Relaxed structures: Bi(0001) on B2O3(01−11) (trigonal boria structure)

The metal film is strained to fit the substrate, and the learned potential PET-MAD placed it. DFT then relaxed the substrate's upper half and the film's two nearest planes, with the rest of the film rigid.

The substrate's slab alone (54 B and 81 O atoms), relaxed in r2SCAN+rVV10:
135
Lattice="4.3238 0 0 -2.1619 27.1022 0 0 0 33.4015" pbc="T T F"
O 1.772 1.654 5.5
O -0.39 10.688 5.5
O 1.772 19.722 5.5
O -0.458 8.329 5.776
O 1.704 17.363 5.776
O -0.458 26.397 5.776
B 2.353 0.506 5.929
B 0.191 9.541 5.929
B 2.353 18.575 5.929
O 0.318 3.383 6.043
O 2.48 12.417 6.043
O 0.318 21.451 6.043
B -0.169 4.572 6.436
O 2.79 4.724 6.381
B 1.993 13.606 6.436
O 0.628 13.758 6.381
B -0.169 22.64 6.436
O -1.534 22.792 6.381
B 1.212 2.461 6.46
B 3.374 11.495 6.46
B 1.212 20.529 6.46
O 3.462 0.568 6.755
O 0.629 5.652 6.752
B 2.002 5.764 6.763
O 1.3 9.602 6.755
O 2.791 14.687 6.752
B -0.16 14.798 6.763
O -0.862 18.637 6.755
O 0.629 23.721 6.752
B 2.002 23.832 6.763
B 3.601 7.736 6.985
B 1.44 16.77 6.985
B -0.722 25.804 6.985
O 2.503 6.954 7.183
O 0.341 15.988 7.183
O -1.821 25.022 7.183
O 1.518 2.213 7.79
O -0.644 11.247 7.79
O 1.518 20.281 7.79
B 3.153 0.044 7.981
B 0.992 9.078 7.981
B -1.17 18.112 7.981
O -0.051 8.184 8.108
O 2.111 17.218 8.108
O -0.051 26.252 8.108
O -0.143 3.432 8.932
O 2.019 12.466 8.932
O -0.143 21.5 8.932
B 0.929 2.578 8.971
B 3.091 11.612 8.971
B 0.929 20.646 8.971
O 3.858 0.453 9.068
O 1.696 9.487 9.068
O -0.466 18.521 9.068
O 2.488 4.891 9.532
O 0.326 13.925 9.532
O 2.488 22.959 9.532
B 3.524 4.095 9.93
O 0.635 6.233 9.938
B 1.362 13.129 9.93
O 2.797 15.267 9.938
B -0.8 22.163 9.93
O 0.635 24.301 9.938
B 1.998 6.078 9.995
B -0.164 15.112 9.995
B 1.998 24.146 9.995
O 1.509 2.162 10.153
O -0.653 11.196 10.153
O 1.509 20.23 10.153
O 2.796 7.152 10.309
B -0.162 7.3 10.263
O 0.634 16.186 10.309
B 1.999 16.334 10.263
O -1.527 25.221 10.309
B -0.163 25.368 10.263
B 3.556 0.202 10.393
B 1.395 9.236 10.393
B -0.767 18.27 10.393
O 0.342 8.461 10.788
O 2.504 17.495 10.788
O 0.342 26.529 10.788
O 3.861 3.876 11.239
O 1.699 12.91 11.239
O -0.463 21.944 11.239
B 0.947 1.74 11.34
B 3.108 10.775 11.34
B 0.947 19.809 11.34
O 4.216 0.865 11.387
O 2.054 9.899 11.387
O -0.108 18.933 11.387
O 2.13 5.208 12.191
O -0.031 14.242 12.191
O 2.13 23.276 12.191
B 3.163 4.301 12.324
B 1.001 13.335 12.324
B -1.161 22.369 12.324
O 1.529 2.121 12.519
O -0.632 11.155 12.519
O 1.529 20.189 12.519
O 0.35 6.427 13.112
O 2.512 15.461 13.112
O 0.35 24.495 13.112
B 1.452 5.652 13.313
B -0.71 14.686 13.313
B 1.452 23.72 13.313
O 3.465 3.777 13.55
B -0.152 7.614 13.538
O 2.798 7.727 13.547
O 1.303 12.811 13.55
B 2.01 16.649 13.538
O 0.637 16.761 13.547
O -0.859 21.845 13.55
B -0.152 25.683 13.538
O -1.525 25.795 13.547
B 1.219 1.881 13.85
B 3.381 10.915 13.85
B 1.219 19.949 13.85
O 0.636 8.65 13.935
B 2 8.806 13.871
O 2.798 17.684 13.935
B -0.162 17.84 13.871
O 0.636 26.718 13.935
B 2 26.874 13.871
O 0.325 0.96 14.269
O 2.486 9.994 14.269
O 0.325 19.028 14.269
B 2.356 3.842 14.374
B 0.194 12.876 14.374
B 2.356 21.91 14.374
O 1.708 5.054 14.521
O -0.454 14.089 14.521
O 1.708 23.123 14.521
O 1.773 2.696 14.807
O -0.389 11.73 14.807
O 1.773 20.764 14.807

The strained film alone (42 Bi atoms), relaxed in r2SCAN+rVV10:
42
Lattice="4.3238 0 0 -2.1619 27.1022 0 0 0 33.4015" pbc="T T F"
Bi 3.987 3.81 16.824
Bi 1.825 7.682 16.824
Bi -0.337 11.554 16.824
Bi 1.825 15.425 16.824
Bi -0.337 19.297 16.824
Bi 1.825 23.169 16.824
Bi -0.337 27.041 16.824
Bi 3.987 1.256 18.49
Bi 1.825 5.127 18.49
Bi -0.336 8.999 18.49
Bi 1.825 12.871 18.49
Bi -0.336 16.743 18.49
Bi 1.825 20.614 18.49
Bi -0.337 24.486 18.49
Bi 1.831 2.655 21.116
Bi -0.331 6.527 21.116
Bi 1.831 10.399 21.116
Bi -0.331 14.27 21.116
Bi 1.831 18.142 21.116
Bi -0.331 22.014 21.116
Bi 1.831 25.885 21.116
Bi 1.831 0.074 22.729
Bi 3.993 3.946 22.729
Bi 1.831 7.817 22.729
Bi -0.331 11.689 22.729
Bi 1.831 15.561 22.729
Bi -0.331 19.433 22.729
Bi 1.831 23.304 22.729
Bi 3.993 1.364 25.127
Bi 1.831 5.236 25.127
Bi -0.331 9.108 25.127
Bi 1.831 12.98 25.127
Bi -0.331 16.851 25.127
Bi 1.831 20.723 25.127
Bi -0.331 24.595 25.127
Bi 1.831 2.655 26.74
Bi -0.331 6.527 26.74
Bi 1.831 10.399 26.74
Bi -0.331 14.27 26.74
Bi 1.831 18.142 26.74
Bi -0.331 22.014 26.74
Bi 1.831 25.885 26.74
